Relaxed structures: Pm-3m LaB6(111) on Im-3m W(111)

4 cells of LaB6(111) on 7 of W(111), with [01-1] along [2-31]; the film is strained by +0.8% and +0.8% in the plane and −0.4% along its normal. The learned potential PET-MAD placed the film on the substrate, for up to three pairs of terminations. DFT then relaxed up to 6 Å on each side of the interface, with the rest of the substrate held and the rest of the film rigid, and the same atoms of each slab alone.

The strained slab of Pm-3m LaB6(111) alone (120 B and 20 La atoms), relaxed in r2SCAN+rVV10:
140
Lattice="-2.2336 11.6064 0 -8.9346 -7.7376 0 0 0 24" pbc="T T F"
B -9.249 -3.479 6.903
B -8.023 -2.421 6.912
B -9.556 -1.889 6.912
B -4.782 0.389 6.903
B -3.556 1.448 6.912
B -5.089 1.98 6.911
B -10.366 2.324 6.903
B -9.14 3.382 6.912
B -10.673 3.914 6.912
B -5.899 6.192 6.903
B -4.673 7.251 6.912
B -6.205 7.783 6.911
La -6.704 -5.161 7.34
La -2.237 -1.292 7.34
La -7.821 0.643 7.34
La -3.354 4.511 7.34
B -4.927 -2.712 7.662
B -6.586 -2.139 7.663
B -5.262 -0.997 7.651
B -0.46 1.157 7.662
B -2.118 1.73 7.662
B -0.795 2.872 7.651
B -6.044 3.091 7.662
B -7.702 3.664 7.662
B -6.379 4.806 7.652
B -1.577 6.96 7.662
B -3.235 7.533 7.662
B -1.912 8.675 7.652
B -9.055 -5.617 9.115
B -5.923 -2.91 9.116
B -4.588 -1.748 9.115
B -6.257 -1.172 9.115
B -10.172 0.186 9.115
B -1.456 0.959 9.116
B -1.79 2.697 9.115
B -7.04 2.893 9.115
B -5.704 4.055 9.115
B -7.374 4.631 9.115
B -2.573 6.763 9.115
B -2.907 8.5 9.115
La -8.94 -2.579 9.701
La -4.473 1.291 9.701
La -10.056 3.225 9.701
La -5.589 7.095 9.701
B -7.714 -5.355 10.086
B -6.369 -4.199 10.085
B -3.247 -1.486 10.086
B -1.902 -0.33 10.085
B -7.149 -0.137 10.086
B -8.831 0.448 10.086
B -7.486 1.604 10.085
B -2.682 3.731 10.086
B -4.364 4.317 10.086
B -3.019 5.473 10.085
B -8.266 5.666 10.086
B -3.799 9.535 10.086
B -7.372 -4.386 11.526
B -2.905 -0.518 11.526
B -8.158 -0.321 11.525
B -6.816 0.831 11.526
B -8.489 1.417 11.526
B -3.69 3.548 11.525
B -2.348 4.7 11.526
B -4.022 5.285 11.526
B -9.274 5.482 11.525
B -7.932 6.635 11.526
B -4.807 9.351 11.525
B -3.465 10.503 11.526
La -5.587 -1.935 12.012
La -1.12 1.934 12.012
La -6.704 3.868 12.012
La -2.236 7.737 12.012
B -8.262 -3.346 12.486
B -8.61 -1.612 12.486
B -3.795 0.523 12.486
B -5.471 1.089 12.486
B -4.143 2.256 12.486
B -9.379 2.457 12.486
B -9.727 4.191 12.486
B -1.004 4.958 12.486
B -4.912 6.326 12.486
B -6.588 6.892 12.486
B -5.26 8.059 12.486
B -2.121 10.761 12.486
B -9.273 -3.544 13.929
B -7.937 -2.385 13.93
B -9.609 -1.808 13.928
B -4.806 0.325 13.929
B -3.47 1.484 13.93
B -5.142 2.061 13.928
B -10.39 2.259 13.929
B -9.054 3.418 13.93
B -10.726 3.995 13.928
B -5.923 6.128 13.929
B -4.587 7.287 13.93
B -6.258 7.864 13.928
La -6.697 -5.161 14.333
La -2.23 -1.292 14.333
La -7.814 0.643 14.333
La -3.347 4.511 14.333
B -4.93 -2.694 14.896
B -6.578 -2.123 14.898
B -5.258 -0.984 14.897
B -0.463 1.175 14.896
B -2.111 1.745 14.898
B -0.791 2.885 14.897
B -6.047 3.109 14.896
B -7.695 3.68 14.898
B -6.375 4.819 14.897
B -1.58 6.978 14.896
B -3.228 7.548 14.898
B -1.908 8.688 14.897
B -9.073 -5.612 16.377
B -5.915 -2.878 16.378
B -4.605 -1.743 16.377
B -6.243 -1.18 16.381
B -10.189 0.192 16.377
B -1.448 0.99 16.378
B -1.775 2.689 16.381
B -7.032 2.925 16.378
B -5.722 4.061 16.377
B -7.359 4.623 16.381
B -2.565 6.794 16.378
B -2.892 8.492 16.381
La -8.942 -2.587 16.687
La -4.475 1.282 16.687
La -10.059 3.216 16.687
La -5.591 7.085 16.687
B -7.621 -5.334 17.086
B -6.396 -4.276 17.091
B -3.154 -1.466 17.086
B -1.929 -0.407 17.091
B -7.211 -0.06 17.09
B -8.738 0.469 17.086
B -7.513 1.527 17.091
B -2.744 3.808 17.09
B -4.271 4.338 17.086
B -3.046 5.396 17.091
B -8.328 5.743 17.09
B -3.86 9.612 17.09
